Relaxed crystal structures

Cu4HfTe4 (I-42m), relaxed in r2SCAN:
{"group": "I-42m", "cell": {"a": 6.014, "c": 12.275}, "sites": [["Cu", "4c", 0, 0.5, 0], ["Cu", "4e", 0, 0, 0.2329], ["Hf", "2a", 0, 0, 0], ["Te", "8i", 0.237, 0.237, 0.3725]]}

Cu4ZrTe4 (I-42m), relaxed in r2SCANh:
{"group": "I-42m", "cell": {"a": 6.045, "c": 12.304}, "sites": [["Cu", "4c", 0, 0.5, 0], ["Cu", "4e", 0, 0, 0.2355], ["Zr", "2a", 0, 0, 0], ["Te", "8i", 0.2383, 0.2383, 0.3723]]}
